Relaxed structures: I4/mmm SnF4(001) on Pm-3m CsPbBr3(110)

6 cells of SnF4(001) on 2 of CsPbBr3(110), with [100] along [1-10]; the film is strained by +2.3% and −3.5% in the plane and +0.6% along its normal. The learned potential PET-MAD placed the film on the substrate, for up to three pairs of terminations. DFT then relaxed up to 6 Å on each side of the interface, with the rest of the substrate held and the rest of the film rigid, and the same atoms of each slab alone.

The interface (30 Br, 10 Cs, 120 F, 10 Pb and 30 Sn atoms), relaxed in r2SCAN+rVV10:
200
Lattice="0 8.3162 0 -11.7609 0 0 0 0 53.76" pbc="T T F"
Br -8.824 7.054 6.961
Br -2.944 7.054 6.961
Pb -8.827 4.54 8.174
Pb -2.947 4.54 8.174
Br -5.885 4.296 8.571
Br -0.004 4.296 8.571
Cs -5.883 8.3 8.745
Cs -0.003 8.3 8.745
Br -8.829 1.883 10.167
Br -2.949 1.883 10.167
Br -8.817 5.786 10.717
Br -2.936 5.786 10.717
Pb -8.821 0 12.444
Br -5.88 0 12.444
Pb -2.94 0 12.444
Br 0 0 12.444
Cs -5.88 4.158 12.444
Cs 0 4.158 12.444
Br -8.821 2.079 14.523
Br -2.94 2.079 14.523
Br -8.821 6.237 14.523
Br -2.94 6.237 14.523
Cs -5.88 0 16.602
Cs 0 0 16.602
Pb -8.821 4.158 16.602
Br -5.88 4.158 16.602
Pb -2.94 4.158 16.602
Br 0 4.158 16.602
Br -8.821 2.079 18.681
Br -2.94 2.079 18.681
Br -8.821 6.237 18.681
Br -2.94 6.237 18.681
Pb -8.821 0 20.76
Br -5.88 0 20.76
Pb -2.94 0 20.76
Br 0 0 20.76
Cs -5.88 4.158 20.76
Cs 0 4.158 20.76
Br -8.742 5.844 22.514
Br -3.002 5.817 22.459
Br -9.058 1.935 23.006
Br -2.803 1.895 23.027
Cs -5.989 0.247 24.349
Br -5.903 3.98 24.38
Br -0.014 4.655 24.609
Cs -0.08 0.07 24.805
Pb -3.019 4.459 24.94
Pb -8.815 4.507 25.018
Br -3.499 6.931 26.233
Br -8.563 7.026 26.262
F -6.111 0.813 27.359
F -6.373 4.626 27.439
F -10.536 0.768 27.633
F -1.722 0.808 27.626
F -10.167 4.528 27.64
F -1.893 4.466 27.561
F -4.168 4.798 28.997
F -4.141 0.544 29.105
F -8.129 0.657 29.101
Sn -6.133 0.623 29.234
F -6.15 6.864 29.175
F -6.088 2.693 29.323
Sn -6.137 4.785 29.295
F -2.17 6.811 29.311
Sn -2.188 0.579 29.437
Sn -2.231 4.733 29.402
F -10.083 6.807 29.357
Sn -10.08 0.568 29.45
F -10.05 2.648 29.522
F -2.303 2.659 29.487
Sn -10.069 4.722 29.513
F -8.107 4.759 29.472
F -0.271 4.781 29.627
F -0.255 0.537 29.866
F -6.158 0.562 31.118
F -5.998 4.803 31.174
F -9.858 0.53 31.327
F -2.411 0.541 31.313
F -2.405 4.783 31.28
F -8.062 2.684 31.384
F -4.224 2.652 31.384
F -0.286 2.687 31.388
F -10.029 4.767 31.401
F -8.065 6.794 31.381
F -4.209 6.834 31.379
F -0.276 6.785 31.39
F -8.108 0.581 33.276
F -4.188 0.581 33.276
F -0.268 0.581 33.276
F -10.067 2.662 33.276
Sn -8.107 2.659 33.276
F -6.146 2.662 33.276
Sn -4.186 2.659 33.276
F -2.226 2.662 33.276
Sn -0.266 2.659 33.276
F -8.108 4.739 33.276
F -4.188 4.739 33.276
F -0.268 4.739 33.276
F -10.067 6.82 33.276
Sn -8.107 6.817 33.276
F -6.146 6.82 33.276
Sn -4.186 6.817 33.276
F -2.226 6.82 33.276
Sn -0.266 6.817 33.276
F -10.066 0.582 35.199
F -6.146 0.582 35.199
F -2.226 0.582 35.199
F -8.107 2.66 35.177
F -4.186 2.66 35.177
F -0.266 2.66 35.177
F -10.066 4.74 35.199
F -6.146 4.74 35.199
F -2.226 4.74 35.199
F -8.107 6.819 35.177
F -4.186 6.819 35.177
F -0.266 6.819 35.177
Sn -10.067 0.58 37.101
F -8.107 0.583 37.101
Sn -6.146 0.58 37.101
F -4.186 0.583 37.101
Sn -2.226 0.58 37.101
F -0.266 0.583 37.101
F -10.068 2.66 37.101
F -6.148 2.66 37.101
F -2.228 2.66 37.101
Sn -10.067 4.738 37.101
F -8.107 4.741 37.101
Sn -6.146 4.738 37.101
F -4.186 4.741 37.101
Sn -2.226 4.738 37.101
F -0.266 4.741 37.101
F -10.068 6.818 37.101
F -6.148 6.818 37.101
F -2.228 6.818 37.101
F -10.067 0.581 39.003
F -6.146 0.581 39.003
F -2.226 0.581 39.003
F -8.106 2.661 39.025
F -4.186 2.661 39.025
F -0.266 2.661 39.025
F -10.067 4.739 39.003
F -6.146 4.739 39.003
F -2.226 4.739 39.003
F -8.106 6.819 39.025
F -4.186 6.819 39.025
F -0.266 6.819 39.025
F -8.108 0.581 40.926
F -4.188 0.581 40.926
F -0.268 0.581 40.926
F -10.067 2.662 40.926
Sn -8.107 2.659 40.926
F -6.146 2.662 40.926
Sn -4.186 2.659 40.926
F -2.226 2.662 40.926
Sn -0.266 2.659 40.926
F -8.108 4.739 40.926
F -4.188 4.739 40.926
F -0.268 4.739 40.926
F -10.067 6.82 40.926
Sn -8.107 6.817 40.926
F -6.146 6.82 40.926
Sn -4.186 6.817 40.926
F -2.226 6.82 40.926
Sn -0.266 6.817 40.926
F -8.107 2.662 42.819
F -4.187 2.662 42.819
F -0.267 2.662 42.819
F -8.107 6.82 42.819
F -4.187 6.82 42.819
F -0.267 6.82 42.819
F -10.07 0.577 42.958
F -6.149 0.577 42.958
F -2.229 0.577 42.958
F -10.07 4.734 42.958
F -6.149 4.734 42.958
F -2.229 4.734 42.958
F -8.111 0.59 44.845
F -4.191 0.59 44.845
F -0.27 0.59 44.845
F -8.111 4.748 44.845
F -4.191 4.748 44.845
F -0.27 4.748 44.845
Sn -10.07 0.562 44.85
Sn -6.15 0.562 44.85
Sn -2.23 0.562 44.85
F -10.069 2.647 44.88
F -6.149 2.647 44.88
F -2.229 2.647 44.88
Sn -10.07 4.72 44.85
Sn -6.15 4.72 44.85
Sn -2.23 4.72 44.85
F -10.069 6.805 44.88
F -6.149 6.805 44.88
F -2.229 6.805 44.88
F -10.076 0.565 46.729
F -6.156 0.565 46.729
F -2.236 0.565 46.729
F -10.076 4.723 46.729
F -6.156 4.723 46.729
F -2.236 4.723 46.729

The strained slab of I4/mmm SnF4(001) alone (120 F and 30 Sn atoms), relaxed in r2SCAN+rVV10:
150
Lattice="0 8.3162 0 -11.7609 0 0 0 0 33.6" pbc="T T F"
F -2.29 0.612 7.246
F -10.058 4.674 7.233
F -6.184 0.489 7.323
F -9.984 0.599 7.251
F -2.331 4.675 7.269
F -6.085 4.795 7.319
F -0.27 0.223 8.992
F -0.28 5.059 9.013
Sn -10.082 0.55 9.123
Sn -2.219 0.56 9.118
F -10.27 2.633 9.084
F -6.14 2.641 9.122
F -2.047 2.643 9.108
F -8.121 4.539 9.119
Sn -10.09 4.713 9.105
Sn -2.226 4.724 9.14
F -9.885 6.79 9.068
F -2.41 6.801 9.072
Sn -6.155 0.565 9.196
F -8.121 0.738 9.233
F -4.188 0.715 9.185
Sn -6.154 4.715 9.19
F -6.167 6.799 9.18
F -4.188 4.581 9.273
F -10.149 0.554 11.011
F -2.166 0.568 11.006
F -10.112 4.719 10.994
F -2.149 4.725 11.029
F -6.133 0.563 11.088
F -8.148 2.642 11.13
F -4.192 2.647 11.133
F -0.288 2.649 11.132
F -6.196 4.721 11.081
F -8.136 6.81 11.131
F -4.207 6.802 11.129
F -0.283 6.801 11.132
F -8.125 0.566 13.021
F -4.205 0.566 13.021
F -0.284 0.566 13.021
F -10.084 2.647 13.021
Sn -8.123 2.644 13.021
F -6.163 2.647 13.021
Sn -4.203 2.644 13.021
F -2.243 2.647 13.021
Sn -0.283 2.644 13.021
F -8.125 4.724 13.021
F -4.205 4.724 13.021
F -0.284 4.724 13.021
F -10.084 6.805 13.021
Sn -8.123 6.802 13.021
F -6.163 6.805 13.021
Sn -4.203 6.802 13.021
F -2.243 6.805 13.021
Sn -0.283 6.802 13.021
F -10.083 0.567 14.944
F -6.163 0.567 14.944
F -2.243 0.567 14.944
F -8.123 2.646 14.923
F -4.203 2.646 14.923
F -0.283 2.646 14.923
F -10.083 4.725 14.944
F -6.163 4.725 14.944
F -2.243 4.725 14.944
F -8.123 6.804 14.923
F -4.203 6.804 14.923
F -0.283 6.804 14.923
Sn -10.083 0.565 16.846
F -8.123 0.568 16.846
Sn -6.163 0.565 16.846
F -4.203 0.568 16.846
Sn -2.243 0.565 16.846
F -0.283 0.568 16.846
F -10.085 2.645 16.846
F -6.165 2.645 16.846
F -2.244 2.645 16.846
Sn -10.083 4.723 16.846
F -8.123 4.726 16.846
Sn -6.163 4.723 16.846
F -4.203 4.726 16.846
Sn -2.243 4.723 16.846
F -0.283 4.726 16.846
F -10.085 6.803 16.846
F -6.165 6.803 16.846
F -2.244 6.803 16.846
F -10.084 0.567 18.748
F -6.163 0.567 18.748
F -2.243 0.567 18.748
F -10.084 4.725 18.748
F -6.163 4.725 18.748
F -2.243 4.725 18.748
F -8.123 2.646 18.77
F -4.203 2.646 18.77
F -0.282 2.646 18.77
F -8.123 6.804 18.77
F -4.203 6.804 18.77
F -0.282 6.804 18.77
F -8.125 0.566 20.672
F -4.205 0.566 20.672
F -0.284 0.566 20.672
F -10.084 2.647 20.672
Sn -8.123 2.644 20.672
F -6.163 2.647 20.672
Sn -4.203 2.644 20.672
F -2.243 2.647 20.672
Sn -0.283 2.644 20.672
F -8.125 4.724 20.672
F -4.205 4.724 20.672
F -0.284 4.724 20.672
F -10.084 6.805 20.672
Sn -8.123 6.802 20.672
F -6.163 6.805 20.672
Sn -4.203 6.802 20.672
F -2.243 6.805 20.672
Sn -0.283 6.802 20.672
F -8.124 2.647 22.564
F -4.204 2.647 22.564
F -0.283 2.647 22.564
F -8.124 6.805 22.564
F -4.204 6.805 22.564
F -0.283 6.805 22.564
F -10.086 0.562 22.703
F -6.166 0.562 22.703
F -2.246 0.562 22.703
F -10.086 4.72 22.703
F -6.166 4.72 22.703
F -2.246 4.72 22.703
Sn -10.087 0.547 24.596
Sn -6.167 0.547 24.596
Sn -2.246 0.547 24.596
F -8.127 0.576 24.59
F -4.207 0.576 24.59
F -0.287 0.576 24.59
F -10.086 2.632 24.625
F -6.166 2.632 24.625
F -2.245 2.632 24.625
Sn -10.087 4.705 24.596
F -8.127 4.734 24.59
Sn -6.167 4.705 24.596
F -4.207 4.734 24.59
Sn -2.246 4.705 24.596
F -0.287 4.734 24.59
F -10.086 6.79 24.625
F -6.166 6.79 24.625
F -2.245 6.79 24.625
F -10.093 0.55 26.474
F -6.173 0.55 26.474
F -2.253 0.55 26.474
F -10.093 4.708 26.474
F -6.173 4.708 26.474
F -2.253 4.708 26.474
